Relaxed surfaces of Li3MnI6O18 (P-1)

Miller indices refer to the conventional cell with roughly a = 6.5 Å, b = 6.8 Å, c = 9.6 Å, alpha = 72.0°, beta = 74.0°, gamma = 82.0°. A slab's termination, or an adsorbate's site, needn't be the most stable one. Unless it was free, the lattice is the bulk crystal's, which may come from another functional.

A (011) slab (24 I, 12 Li, 4 Mn and 72 O atoms), relaxed in r2SCAN with the first 52 atoms held:
112
Lattice="10.2329 0 0 -2.5302 12.8963 0 0 0 28.9257" pbc="T T F"
O 4.718 0.198 11.95
O -0.138 1.307 11.937
O 1 3.894 11.857
O 3.453 6.646 11.95
O -1.403 7.755 11.937
O -0.266 10.342 11.857
O 7.421 1.538 12.325
I -0.66 4.65 12.275
O 6.156 7.986 12.325
I -1.925 11.098 12.275
Li 5.522 2.014 12.382
Li 4.257 8.463 12.382
O 7.409 5.745 12.955
O 6.144 12.193 12.955
O 5.125 3.841 13.228
O 3.86 10.289 13.228
I 8.858 1.097 13.296
I 7.593 7.545 13.296
O 2.412 1.992 13.402
O 1.147 8.44 13.402
O 9.135 3.487 13.612
O 7.87 9.935 13.612
I 3.589 4.388 14.016
I 2.324 10.836 14.016
O 0.655 5.828 14.191
O -0.61 12.276 14.191
O 4.106 5.96 14.734
O 2.841 12.408 14.734
I 2.438 0.953 14.91
I 1.173 7.401 14.91
O 7.125 1.854 15.314
O 5.86 8.302 15.314
O 3.615 3.348 15.523
O 2.35 9.797 15.523
I 7.402 4.243 15.63
I 6.137 10.691 15.63
O 0.901 1.499 15.697
O -0.364 7.948 15.697
O 7.585 6.044 15.97
O 6.32 12.492 15.97
Li 0.504 3.326 16.544
Li -0.761 9.774 16.544
O 8.839 3.802 16.601
O 7.574 10.251 16.601
I 6.687 0.691 16.651
I 5.421 7.139 16.651
O 6.165 4.033 16.988
O 1.308 5.143 16.976
O 4.9 10.481 16.988
O 0.043 11.591 16.976
O 5.027 1.446 17.068
O 3.762 7.894 17.068
O 2.713 3.541 7.937
O 1.448 9.988 7.936
I 0.904 3.48 8.062
I -0.361 9.928 8.062
O 0.538 5.1 8.711
O -0.725 11.549 8.711
O 4.282 0.93 9.248
O 3.017 7.378 9.248
O 0.633 2.335 9.437
O -0.633 8.783 9.437
I 4.524 3.24 9.563
I 3.259 9.688 9.562
O 4.67 5.035 9.933
O 3.404 11.483 9.932
I 2.531 6.143 10.484
I 1.266 12.591 10.484
O 5.942 2.872 10.644
O 4.676 9.321 10.644
Li 7.763 2.398 10.678
Li 6.498 8.846 10.678
O 3.231 3.005 10.849
O 1.966 9.453 10.849
O 8.561 4.03 10.932
O 7.295 10.479 10.932
O 2.131 0.401 10.976
O 0.866 6.85 10.976
Mn 1.549 2.13 11.39
Mn 0.284 8.579 11.39
Li 6.045 4.814 11.716
Li 4.78 11.262 11.716
Li -0.018 0.526 17.209
Li -1.283 6.974 17.21
Mn 4.478 3.21 17.536
Mn 3.213 9.658 17.535
O 2.631 11.387 17.95
O 7.699 1.31 17.993
O 3.896 4.939 17.95
O 6.434 7.758 17.993
O 2.795 2.335 18.077
O 1.53 8.784 18.076
Li 8.497 2.942 18.247
Li 7.232 9.391 18.248
O 0.085 2.468 18.281
O -1.18 8.916 18.281
I 2.231 5.646 18.442
I 0.966 12.094 18.442
O 1.357 0.305 18.993
O 0.092 6.754 18.993
I 1.503 2.1 19.363
I 0.238 8.548 19.363
O 5.395 3.005 19.489
O 4.129 9.454 19.489
O 1.745 4.411 19.678
O 0.48 10.859 19.678
O 5.487 0.24 20.215
O 4.224 6.688 20.215
I 5.123 1.86 20.863
I 3.858 8.308 20.863
O 3.314 1.801 20.989
O 2.049 8.247 20.989

A (011) slab (36 I, 18 Li, 6 Mn and 108 O atoms), relaxed in r2SCAN with the first 52 atoms held:
168
Lattice="10.2329 0 0 -2.5302 12.8963 0 0 0 35.0141" pbc="T T F"
I 2.438 0.953 14.91
I 1.173 7.401 14.91
O 7.125 1.854 15.314
O 5.86 8.302 15.314
O 3.615 3.348 15.523
O 2.35 9.797 15.523
I 7.402 4.243 15.63
I 6.137 10.691 15.63
O 0.901 1.499 15.697
O -0.364 7.948 15.697
O 7.585 6.044 15.97
O 6.32 12.492 15.97
Li 0.504 3.326 16.544
Li -0.761 9.774 16.544
O 8.839 3.802 16.601
O 7.574 10.251 16.601
I 6.687 0.691 16.651
I 5.421 7.139 16.651
O 6.165 4.033 16.988
O 1.308 5.143 16.976
O 4.9 10.481 16.988
O 0.043 11.591 16.976
O 5.027 1.446 17.068
O 3.762 7.894 17.068
Li 0 0 17.507
Mn 4.484 3.224 17.507
Li -1.265 6.448 17.507
Mn 3.219 9.672 17.507
O 3.941 5.002 17.946
O 2.675 11.45 17.946
O 7.659 1.305 18.038
O 2.803 2.415 18.026
O 6.394 7.754 18.038
O 1.538 8.863 18.026
O 0.129 2.646 18.413
I 2.281 5.758 18.363
O -1.136 9.094 18.413
I 1.016 12.206 18.363
Li 8.463 3.122 18.47
Li 7.198 9.57 18.47
O 1.383 0.404 19.044
O 0.117 6.852 19.044
O 8.066 4.949 19.317
O 6.801 11.397 19.317
I 1.566 2.205 19.384
I 0.301 8.653 19.384
O 5.353 3.1 19.491
O 4.088 9.548 19.491
O 1.843 4.594 19.7
O 0.578 11.043 19.7
I 6.53 5.496 20.104
I 5.265 11.944 20.104
I 0.888 3.396 8.038
O 2.697 3.463 7.954
I -0.377 9.844 8.038
O 1.432 9.909 7.954
O 0.494 5.015 8.677
O -0.77 11.463 8.677
O 4.26 0.835 9.254
O 2.995 7.283 9.254
O 0.58 2.259 9.415
O -0.685 8.708 9.415
I 4.524 3.15 9.597
I 3.259 9.598 9.597
O 4.664 4.938 9.954
O 3.398 11.386 9.954
I 2.479 6.045 10.468
I 1.214 12.493 10.468
Li 7.785 2.293 10.743
O 5.928 2.737 10.685
Li 6.52 8.742 10.743
O 4.662 9.185 10.685
O 3.207 2.918 10.864
O 1.942 9.366 10.863
O 2.083 0.33 10.952
O 8.424 4.016 11.032
O 0.818 6.778 10.952
O 7.159 10.464 11.032
Mn 1.516 2.068 11.369
Mn 0.251 8.517 11.369
O 0.955 3.857 11.765
Li 6.287 4.545 11.775
O -0.31 10.306 11.765
Li 5.022 10.993 11.775
O -0.197 1.278 11.919
O -1.463 7.726 11.919
O 4.627 0.076 11.964
O 3.362 6.524 11.964
I -0.659 4.644 12.272
I -1.924 11.092 12.272
O 7.421 1.472 12.422
O 6.156 7.92 12.422
Li 5.493 1.788 12.452
Li 4.228 8.236 12.452
O 7.466 5.699 13.08
O 6.201 12.148 13.08
O 5.171 3.723 13.273
O 3.905 10.172 13.273
I 8.894 1.064 13.354
O 2.394 1.987 13.396
I 7.629 7.512 13.354
O 1.129 8.435 13.396
O 9.199 3.494 13.642
O 7.934 9.943 13.642
I 3.625 4.355 13.993
I 2.36 10.803 13.993
O 0.657 5.825 14.201
O -0.608 12.273 14.201
O 4.18 5.926 14.684
O 2.915 12.374 14.684
O 4.788 0.523 20.33
O 3.523 6.971 20.33
O 8.311 0.624 20.813
O 7.046 7.072 20.813
I 5.343 2.094 21.021
I 4.077 8.542 21.021
O -0.232 2.954 21.372
O -1.497 9.402 21.372
O 6.574 4.461 21.618
O 5.309 10.909 21.618
O 3.797 2.725 21.741
I 0.074 5.384 21.66
O 2.532 9.173 21.741
I -1.191 11.832 21.66
O 1.501 0.749 21.934
O 0.236 7.197 21.934
Li 3.475 4.66 22.562
O 1.547 4.976 22.592
Li 2.21 11.108 22.562
O 0.282 11.424 22.592
I 9.626 1.804 22.742
I 8.361 8.252 22.742
O 4.341 6.372 23.05
O 3.076 12.82 23.05
O 9.165 5.17 23.095
O 7.9 11.618 23.095
Li 2.681 1.903 23.239
O 8.013 2.591 23.249
Li 1.416 8.352 23.239
O 6.748 9.039 23.249
Mn 7.451 4.38 23.645
Mn 6.186 10.828 23.646
O 0.544 2.433 23.982
O -0.721 8.881 23.982
O 6.885 6.119 24.062
O 5.62 12.567 24.062
O 5.76 3.53 24.15
O 4.495 9.979 24.151
O 3.04 3.711 24.329
Li 1.183 4.155 24.271
O 1.775 10.159 24.329
Li -0.082 10.603 24.271
I 6.488 0.403 24.546
I 5.223 6.851 24.546
O 4.304 1.51 25.06
O 3.039 7.958 25.06
I 4.444 3.298 25.417
I 3.179 9.746 25.417
O 8.388 4.189 25.599
O 7.123 10.637 25.599
O 4.708 5.613 25.76
O 3.443 12.061 25.76
O 8.474 1.433 26.337
O 7.207 7.881 26.337
I 8.08 3.053 26.976
I 6.815 9.501 26.976
O 6.271 2.985 27.06
O 5.006 9.435 27.06

A (010) slab (24 I, 12 Li, 4 Mn and 72 O atoms), relaxed in r2SCAN with the first 34 atoms held:
112
Lattice="10.0951 0 0 -4.7835 12.021 0 0 0 27.5218" pbc="T T F"
O 8.653 1.064 11.66
O 1.213 7.075 11.66
O 4.144 4.853 12.432
O -3.295 10.864 12.432
O 3.639 0.591 12.488
O 6.295 6.601 12.488
O 7.599 3.615 12.661
O 0.396 4.767 12.66
O 0.159 9.625 12.661
O 3.052 10.778 12.66
O 1.093 1.506 13.174
O 3.749 7.516 13.174
I 2.196 0.108 13.507
I 4.851 6.119 13.507
Li -1.316 4.873 13.736
Li 1.34 10.883 13.736
Li 8.765 1.157 13.761
Li 1.311 3.452 13.785
Li 1.326 7.168 13.761
Li 3.967 9.463 13.785
I 5.239 2.206 14.015
I -2.2 8.217 14.015
O 6.342 0.809 14.348
O -1.097 6.819 14.348
O -0.4 3.558 14.861
O 2.492 4.71 14.861
O 2.256 9.568 14.861
O 5.148 10.721 14.861
O 3.796 1.724 15.033
O 6.452 7.734 15.033
O 5.947 3.472 15.09
O -1.493 9.482 15.09
O 8.877 1.25 15.862
O 1.438 7.261 15.862
O 0.154 5.105 7.195
O 2.959 11.255 7.17
I -0.482 6.778 7.291
I 6.819 0.738 7.497
Li 1.61 3.872 7.66
O -2.239 6.561 7.669
Li 6.274 7.616 7.904
Li 4.388 10.231 7.925
O 0.838 2.196 8.085
O 3.555 3.592 8.07
O 3.669 8.399 8.195
O -3.761 9.489 8.237
O 5.35 0.149 8.354
O 7.756 1.46 8.852
O 0.155 7.343 8.866
O 2.816 6.058 9.311
O -4.66 11.881 9.309
O 5.414 6.829 9.51
O 2.643 0.697 9.552
I 0.966 1.465 9.696
I 3.861 3.926 9.803
I 3.691 7.584 9.783
I -3.49 9.974 9.973
O 6.741 4.695 10.207
O -0.738 10.65 10.237
Mn 4.386 0.494 10.334
O 4.753 2.356 10.332
O 2.199 3.528 10.441
O -0.843 3.581 10.362
O 1.815 9.565 10.356
Mn 7.022 6.526 10.547
O -2.638 8.378 10.512
O 4.948 9.544 10.598
I 7.573 3.169 10.917
I 0.134 9.154 10.928
I 0.36 5.558 11.057
I 2.991 11.584 11.063
O 6.087 0.288 11.274
O -1.332 6.282 11.287
O 1.328 2.043 16.234
O 4.003 8.037 16.248
I -0.365 2.767 16.465
I 2.316 8.762 16.459
I 2.518 5.156 16.604
I 5.173 11.192 16.594
O 0.359 10.801 16.924
Mn 3.068 1.799 16.975
O -2.15 11.968 17.01
O 7.891 4.797 17.08
O 0.839 4.744 17.159
O 5.337 5.969 17.19
Mn 5.704 7.831 17.188
O 3.492 10.781 17.166
O 3.35 3.63 17.315
O 6.046 9.696 17.285
I -1.298 10.372 17.549
I 6.399 0.741 17.739
I 6.229 4.399 17.719
I -0.97 6.86 17.826
O 4.677 1.496 18.012
O -2.647 7.628 17.97
O 7.275 2.266 18.211
O -0.128 8.465 18.213
O -0.159 0.982 18.655
O 2.334 6.864 18.67
O 4.74 8.176 19.168
O -1.027 10.857 19.285
O 1.638 11.947 19.327
O -0.842 6.129 19.437
O 6.536 4.733 19.452
Li 3.817 0.709 19.618
Li 0.919 10.115 19.597
O 2.234 1.763 19.853
Li -1.614 4.453 19.862
I 3.272 7.587 20.025
I 0.478 1.547 20.231
O -0.158 3.219 20.327
O 2.348 9.091 20.352

A (111) slab (24 I, 12 Li, 4 Mn and 72 O atoms, net moment 0.8 μB), relaxed in r2SCAN with the first 63 atoms held:
112
Lattice="9.1257 0 0 4.4093 9.0812 0 0 0 33.7753" pbc="T T F"
O 7.924 1.076 11.988
Li 3.944 2.511 12.04
O 5.613 4.394 11.974
I 10.963 8.952 11.995
O 2.275 0.628 12.106
O 9.089 3.946 12.092
I 10.46 5.152 12.085
O 11.892 7.564 12.838
I 7.187 8.24 13.036
O 5.561 7.424 13.249
O 5.54 0.44 13.372
O 2.518 3.328 13.357
Li 6.3 4.303 13.905
I 8.984 1.939 13.992
O 3.719 5.553 14.198
O 9.265 6.013 14.235
O 7.416 2.744 14.301
Mn 3.764 7.47 14.464
O 4.828 3.116 14.627
O 8.525 0.307 14.73
O 7.389 8.927 14.692
I 3.26 3.92 14.935
Li 5.944 1.556 15.022
O 9.726 2.531 15.57
O 6.705 5.419 15.556
O 11.093 7.516 15.678
I 9.467 6.701 15.891
O 4.762 7.376 16.09
I 1.785 0.707 16.842
O 3.155 1.913 16.835
O 9.97 5.231 16.822
Li 8.3 3.348 16.888
O 4.32 4.783 16.94
I 5.691 5.989 16.933
O 6.631 1.465 16.954
O 7.122 8.401 17.685
I 11.543 9.077 17.884
O 9.917 8.261 18.097
O 0.77 1.277 18.219
O 6.875 4.165 18.205
I 4.215 2.776 18.84
Li 10.657 5.14 18.753
O 8.076 6.39 19.045
O 2.647 3.581 19.149
O 4.495 6.85 19.083
Mn 8.121 8.307 19.311
O 7.336 0.683 19.54
O 9.185 3.953 19.474
O 3.756 1.144 19.578
I 7.617 4.758 19.783
Li 1.175 2.393 19.87
O 4.957 3.368 20.418
O 11.061 6.256 20.403
O 6.324 8.353 20.526
I 4.698 7.538 20.739
O 9.119 8.213 20.937
I 6.141 1.544 21.69
O 7.512 2.75 21.683
Li 3.531 4.185 21.735
O 5.201 6.068 21.669
O 1.862 2.302 21.801
O 8.677 5.62 21.788
I 10.047 6.826 21.781
O 3.491 0.152 6.924
O 12.428 7.69 7.103
I 6.538 8.086 7.131
O 7.296 6.628 7.903
O 10.005 6.98 8.296
I 11.796 6.652 8.423
Li 8.472 0.267 8.452
O 5.618 8.834 8.488
O 7.354 1.898 8.621
I 4.606 1.105 9.104
O 8.69 4.4 9.11
O 3.115 2.092 9.17
O 4.952 5.173 9.346
Li 1.787 3.356 9.428
Mn 8.442 6.509 9.522
O 12.226 7.797 9.766
O 8.295 8.673 9.797
O 9.631 2.056 9.944
I 8.041 2.915 9.967
Li 1.834 0.655 10.17
O 5.28 1.687 10.707
O 2.386 4.603 10.698
O 6.86 6.573 10.794
I 5.173 5.841 10.996
O 9.593 6.504 11.14
O 7.04 0.142 22.581
I 2.294 0.867 22.824
O 0.596 0.107 23.012
O 5.093 2.158 23.027
O 11.327 5.047 23.091
Li 6.086 5.927 23.613
O 8.728 8.106 23.658
I 8.798 3.545 23.892
O 12.472 7.252 24.055
Mn 8.043 0.126 24.197
O 7.271 4.47 24.2
O 4.555 4.819 24.338
O 2.475 1.576 24.45
O 7.932 1.969 24.445
Li 5.743 3.28 24.408
I 2.944 5.556 24.68
O 6.405 7.267 25.205
O 6.298 0.225 25.318
O 9.723 3.901 25.362
I 9.218 8.26 25.379
O 9.945 6.651 25.68
O 9.041 0.067 25.86
I 5.345 7.803 26.552
O 4.18 6.462 26.791

A (101) slab (24 I, 12 Li, 4 Mn and 72 O atoms), relaxed in r2SCAN with the first 36 atoms held:
112
Lattice="10.0951 0 0 -2.6602 13.4426 0 0 0 27.0547" pbc="T T F"
I -0.46 5.255 11.557
I -1.79 11.977 11.557
I 5.14 2.746 11.685
I 3.81 9.467 11.685
O 1.375 1.804 12.37
O 0.045 8.525 12.37
O 8.928 3.979 12.618
O 7.597 10.7 12.618
O 5.179 4.189 12.742
O 3.849 10.91 12.742
Li 3.468 5.267 12.823
Li 2.138 11.989 12.823
I 8.675 1.423 13.061
I 7.345 8.144 13.061
O 7.275 6.347 13.177
O 5.945 13.068 13.177
O 3.901 1.699 13.489
O 2.571 8.421 13.489
O 6.992 1.918 13.565
O 5.662 8.639 13.565
O 2.287 3.991 13.877
O 0.957 10.713 13.877
I 2.218 2.194 13.994
I 0.888 8.915 13.994
Li 6.095 5.071 14.231
Li 4.765 11.792 14.231
O 4.383 6.149 14.313
O 3.053 12.87 14.313
O 0.635 6.359 14.436
O -0.695 13.081 14.436
O 9.518 1.813 14.684
O 8.187 8.535 14.684
I 5.753 0.871 15.37
I 4.422 7.592 15.37
I -0.072 5.083 15.498
I -1.402 11.804 15.498
O 1.191 0.669 7.243
I 1.278 2.454 7.178
O -0.14 7.392 7.243
I -0.053 9.178 7.178
O -0.4 3.024 7.449
O -1.73 9.748 7.45
O 8.423 0.417 8.287
O 7.092 7.139 8.287
O 2.123 2.943 8.73
O 0.794 9.665 8.73
Li -1.067 6.542 8.76
Li -2.399 13.26 8.758
O 4.741 0.944 8.902
O 3.411 7.664 8.903
I 8.314 1.794 9.401
I 6.985 8.517 9.401
I 2.569 6.293 9.66
I 1.239 13.014 9.66
O 2.228 0.307 9.993
O 0.898 7.028 9.992
O -1.368 8.357 10.05
O -0.038 1.635 10.05
O 8.442 5.28 10.192
O 7.111 12.001 10.192
O 6.091 3.557 10.374
O 4.76 10.279 10.374
Mn 1.74 2.375 10.565
Mn 0.41 9.097 10.565
O 7.581 0.906 10.817
O 0.89 4.32 10.776
O 6.251 7.628 10.817
O -0.44 11.041 10.776
Li 6.541 5.446 10.876
Li 5.21 12.167 10.878
O 3.428 3.116 11.01
O 2.098 9.838 11.01
O 3.257 6.371 11.315
O 1.928 13.092 11.314
O 6.306 3.967 15.74
O 4.974 10.688 15.74
O 7.465 0.501 16.045
O 6.134 7.222 16.045
O 3.311 2.71 16.237
Li 3.022 4.893 16.179
O 1.982 9.432 16.237
Li 1.693 11.614 16.177
O 8.673 6.018 16.279
O 7.342 12.74 16.279
Mn 9.152 1.241 16.49
Mn 7.822 7.963 16.49
O 4.802 0.059 16.681
O 3.472 6.781 16.68
O 1.121 5.058 16.863
O -0.209 11.78 16.862
O 0.835 1.981 17.005
O -0.494 8.703 17.004
O 8.665 3.31 17.062
O 7.334 10.031 17.061
I 6.993 4.046 17.395
I 5.663 10.766 17.395
I 2.578 1.821 17.653
I 1.248 8.544 17.653
O 6.152 2.674 18.152
O 4.822 9.395 18.152
O 8.769 0.673 18.325
Li 0.534 3.796 18.295
O 7.439 7.395 18.325
Li -0.793 10.52 18.296
O 2.47 3.199 18.767
O 1.14 9.921 18.767
O 1.198 0.591 19.605
O -0.133 7.314 19.605
O -0.393 2.946 19.812
O -1.724 9.669 19.811
I 9.615 1.161 19.877
I 8.285 7.884 19.877

A (101) slab (36 I, 18 Li, 6 Mn and 108 O atoms), relaxed in r2SCAN with the first 32 atoms held:
168
Lattice="10.0951 0 0 -2.6602 13.4426 0 0 0 32.9754" pbc="T T F"
O 9.518 1.813 14.684
O 8.187 8.535 14.684
I 5.753 0.871 15.37
I 4.422 7.592 15.37
I -0.072 5.083 15.498
I -1.402 11.804 15.498
O 5.876 4.133 16.044
O 4.546 10.855 16.044
O 7.421 0.547 16.097
O 8.579 6.003 16.149
O 6.091 7.268 16.097
O 7.249 12.724 16.149
O 3.341 2.566 16.218
O 2.011 9.287 16.218
Mn 9.166 1.291 16.488
Li 3.453 4.652 16.488
Mn 7.836 8.012 16.488
Li 2.123 11.373 16.488
O 4.896 0.016 16.758
O 8.423 3.301 16.827
O 3.566 6.737 16.758
O 7.092 10.022 16.827
O 0.815 2.035 16.878
O 1.031 5.17 16.932
O -0.515 8.757 16.878
O -0.3 11.891 16.932
I 6.979 4.221 17.477
I 5.649 10.942 17.477
I 2.484 1.711 17.606
I 1.154 8.432 17.606
O 8.814 0.769 18.291
O 7.484 7.49 18.291
I 1.268 2.461 7.135
I -0.066 9.185 7.135
O 1.223 0.681 7.288
O -0.109 7.405 7.288
O -0.427 2.999 7.356
O -1.762 9.722 7.356
O 8.457 0.388 8.345
O 7.128 7.11 8.348
O 2.085 3.046 8.674
O 0.751 9.771 8.672
Li -0.966 6.61 8.937
Li -2.297 13.333 8.938
O 4.836 1.133 9.235
O 3.507 7.854 9.236
I 8.329 1.845 9.348
I 6.997 8.567 9.35
I 2.618 6.407 9.808
I 1.29 13.128 9.809
O 2.258 0.406 9.992
O -0.032 1.744 10.015
O 0.926 7.128 9.99
O -1.364 8.469 10.019
O 6.096 3.749 10.128
O 4.768 10.468 10.134
Mn 1.743 2.492 10.516
O 8.531 5.445 10.455
Mn 0.41 9.216 10.516
O 7.201 12.163 10.454
O 7.568 1.087 10.826
O 0.941 4.416 10.814
O 6.237 7.807 10.827
O -0.386 11.14 10.821
O 3.431 3.311 10.92
O 2.101 10.03 10.918
Li 6.638 5.551 11.144
Li 5.31 12.27 11.143
I 5.175 2.898 11.417
I 3.843 9.616 11.42
O 3.117 6.421 11.522
O 1.792 13.143 11.522
I -0.301 5.363 11.754
I -1.634 12.086 11.757
O 1.428 1.894 12.291
O 0.098 8.614 12.292
O 5.3 4.322 12.543
O 3.965 11.04 12.546
O 9.091 4.08 12.806
O 7.759 10.802 12.808
Li 3.509 5.202 12.915
Li 2.176 11.922 12.916
I 8.673 1.486 13.057
O 7.284 6.394 13.1
I 7.344 8.207 13.056
O 5.952 13.115 13.099
O 3.953 1.847 13.498
O 6.993 1.952 13.546
O 2.622 8.567 13.498
O 5.663 8.672 13.545
O 2.258 4.043 13.91
O 0.926 10.763 13.911
I 2.259 2.238 13.96
I 0.927 8.958 13.961
Li 6.089 5.047 14.212
Li 4.758 11.77 14.212
O 4.412 6.139 14.33
O 3.081 12.86 14.33
O 0.623 6.38 14.451
O -0.707 13.102 14.452
O 6.284 2.922 18.524
O 4.954 9.644 18.524
O 2.496 3.164 18.646
O 1.165 9.885 18.646
Li 0.819 4.255 18.763
Li -0.512 10.977 18.763
I 5.978 0.344 19.016
I 4.649 7.067 19.015
O 4.65 5.261 19.065
O 3.319 11.982 19.065
O 1.244 0.63 19.429
O -0.086 7.353 19.43
O 4.283 0.735 19.478
O 2.955 7.458 19.477
I 9.659 1.096 19.919
O -0.375 2.909 19.876
I 8.328 7.817 19.919
O -1.708 9.631 19.875
Li 3.4 4.102 20.059
Li 2.068 10.823 20.06
O 7.912 5.222 20.167
O 6.581 11.945 20.169
O 1.611 4.984 20.43
O 0.277 11.703 20.433
O 6.808 0.688 20.684
O 5.479 7.411 20.683
I 7.21 3.939 21.219
I 5.878 10.661 21.221
O 3.784 2.882 21.453
O 2.459 9.604 21.453
I 1.734 6.408 21.555
I 0.402 13.127 21.559
Li 0.267 3.754 21.833
Li -1.061 10.474 21.831
O 0.669 1.495 22.15
O 3.476 5.995 22.058
O -0.66 8.218 22.148
O 2.145 12.714 22.055
O 5.963 4.884 22.155
O 4.635 11.608 22.161
Mn 6.494 0.09 22.459
O 8.471 3.861 22.522
Mn 5.167 6.809 22.459
O 7.141 10.58 22.521
O 0.809 5.557 22.842
O -0.52 12.276 22.847
O 8.269 0.838 22.96
O 5.979 2.176 22.983
O 6.941 7.556 22.956
O 4.651 8.897 22.985
I 4.287 2.897 23.166
I 2.958 9.618 23.168
I -0.092 0.737 23.628
I -1.42 7.458 23.626
O 3.401 1.449 23.74
O 2.07 8.17 23.739
Li 7.874 2.691 24.037
Li 6.542 9.415 24.039
O 4.826 6.253 24.303
O 3.492 12.979 24.301
O -0.22 2.194 24.63
O -1.552 8.915 24.628
O 7.338 6.302 25.619
O 6.003 13.025 25.62
O 7.014 1.901 25.687
O 5.686 8.619 25.687
I 6.968 0.121 25.84
I 5.643 6.839 25.841

A (-131) slab (36 I, 18 Li, 6 Mn and 108 O atoms), relaxed in r2SCAN with the first 89 atoms held:
168
Lattice="12.9377 0 0 -2.4372 14.8225 0 0 0 29.227" pbc="T T F"
O 1.369 5.017 11.436
O 8.534 7.786 11.437
Mn 9.418 9.509 11.471
O 10.301 11.232 11.506
O 4.529 14.002 11.506
O 7.786 14.175 11.613
O 11.022 8.508 11.743
Li 9.491 1.23 11.877
I 6.057 1.726 11.941
O 7.763 2.329 12.012
O 5.839 8.741 11.982
O 8.29 5.259 12.242
I 7.2 6.741 12.176
I -0.181 8.999 12.24
O -0.551 12.764 12.316
O 5.142 3.212 12.4
Li 0 0 12.519
O 5.358 11.61 12.637
O 11.051 2.059 12.721
I 10.681 5.824 12.797
O 2.21 9.564 12.796
I 3.301 8.081 12.862
O 2.738 12.494 13.025
O 4.662 6.082 13.055
I 4.444 13.097 13.096
Li 1.01 13.592 13.16
O -0.522 6.314 13.294
O 2.715 0.648 13.425
O 5.972 0.821 13.531
O 0.199 3.59 13.532
Mn 1.083 5.313 13.566
O 1.966 7.036 13.601
O 9.132 9.806 13.601
O -0.549 9.979 13.708
O 2.687 4.312 13.838
Li -1.282 11.857 13.972
I 8.222 12.352 14.036
O 10.442 4.545 14.077
O 9.928 12.955 14.107
O -0.045 1.063 14.337
I 11.802 2.545 14.271
I 4.422 4.803 14.335
O 4.052 8.568 14.411
O 7.308 13.839 14.495
Li 2.165 10.627 14.614
O 9.961 7.414 14.732
O 0.279 12.685 14.816
I 2.346 1.628 14.892
O 6.813 5.368 14.89
I 7.904 3.885 14.956
O 9.264 1.886 15.15
O 7.34 8.298 15.12
I 9.046 8.901 15.191
Li 5.613 9.396 15.255
O 4.081 2.118 15.389
O 4.88 11.274 15.519
O 8.137 11.447 15.626
O 2.365 14.217 15.626
Mn 5.685 1.117 15.661
O 6.569 2.84 15.695
O 0.797 5.61 15.696
O 4.053 5.783 15.802
O 7.29 0.116 15.933
Li 3.321 7.661 16.067
I -0.113 8.156 16.131
O 2.106 0.349 16.172
O 1.593 8.759 16.202
I 9.025 0.607 16.43
O 2.121 11.689 16.431
I 1.03 13.172 16.365
O 8.655 4.372 16.506
O -1.027 9.643 16.59
Li 6.768 6.431 16.708
O 1.626 3.218 16.827
O 4.882 8.489 16.911
O 11.416 1.172 16.985
I 4.512 12.254 16.987
I 10.069 14.512 17.051
O 11.943 4.102 17.215
O -1.508 12.512 17.245
I 0.711 4.705 17.286
Li 10.215 5.2 17.35
O 6.247 12.745 17.484
O 9.483 7.078 17.614
O -0.198 7.251 17.721
O 6.967 10.021 17.721
O 5.399 1.414 17.791
Mn 7.851 11.744 17.756
O 8.734 13.467 17.79
O 1.862 13.464 6.917
O -0.987 9.492 7.824
I 10.242 10.019 7.909
I 1.543 14.332 8.421
O 10.324 11.732 8.492
O 1.887 10.298 8.607
I 9.246 1.863 8.797
O 8.192 3.305 8.926
O 8.318 14.732 8.852
Li 0.414 9.14 9.05
O 3.256 14.758 9.002
O 3.97 12.048 9.218
O 6.321 8.908 9.304
O 9.643 9.146 9.358
O 8.08 0.646 9.522
O 6.437 12.814 9.528
Mn 4.79 13.737 9.478
O 1.122 13.022 9.613
Li 5.186 7.401 9.702
O 3.153 3.703 9.932
I 1.85 5.834 9.882
I 2.652 11.012 10.037
I 8.167 13.378 10.034
O 0.999 7.426 10.073
O 3.544 6.396 10.229
O 10.182 2.265 10.285
O 3.776 9.601 10.384
O 0.74 2.212 10.503
O 3.332 1.053 10.578
O 6.296 6.159 10.718
I 6.085 10.029 10.681
I -1.36 12.337 10.771
O 10.505 13.827 10.759
Li 8.732 3.879 10.894
O 0.07 10.189 10.871
Li 4.688 4.966 11.048
I 2.412 2.501 11.125
Li 11.886 2.989 11.111
O 7.85 10.499 11.121
O 11.015 4.769 11.374
O 8.627 1.643 17.835
Li 7.839 3.498 18.097
O 9.429 10.782 18.135
I 4.456 3.928 18.248
O 6.149 4.582 18.175
O 4.265 11.045 18.333
Li 11.316 2.509 18.401
O 0.369 0.245 18.54
O 6.782 7.456 18.472
I 5.69 8.921 18.463
I -1.741 11.274 18.589
O 3.447 5.365 18.697
O 0.576 11.626 18.817
O 9.52 4.177 18.948
O 3.45 13.768 19.052
O 3.365 0.054 19.179
I 9.109 7.886 19.196
I 1.692 10.219 19.196
I 5.074 0.553 19.373
O 3.224 8.208 19.618
Li -0.831 14.073 19.555
O 11.617 5.793 19.694
O 10.842 8.44 19.699
O 4.475 3.022 19.821
Mn -0.452 7.512 19.762
O 7.617 12.112 19.874
O -1.939 12.425 19.941
O 0.371 9.195 20.025
O 1.08 6.481 20.205
Li 3.932 12.108 20.154
O 11.54 3.146 20.307
I 10.461 4.571 20.428
O 8.948 6.537 20.379
O 2.46 10.95 20.614
O 6.953 9.517 20.719
I 2.792 6.897 20.808
I 7.024 11.227 21.318
O 5.311 11.737 21.4
O 2.448 7.78 22.298
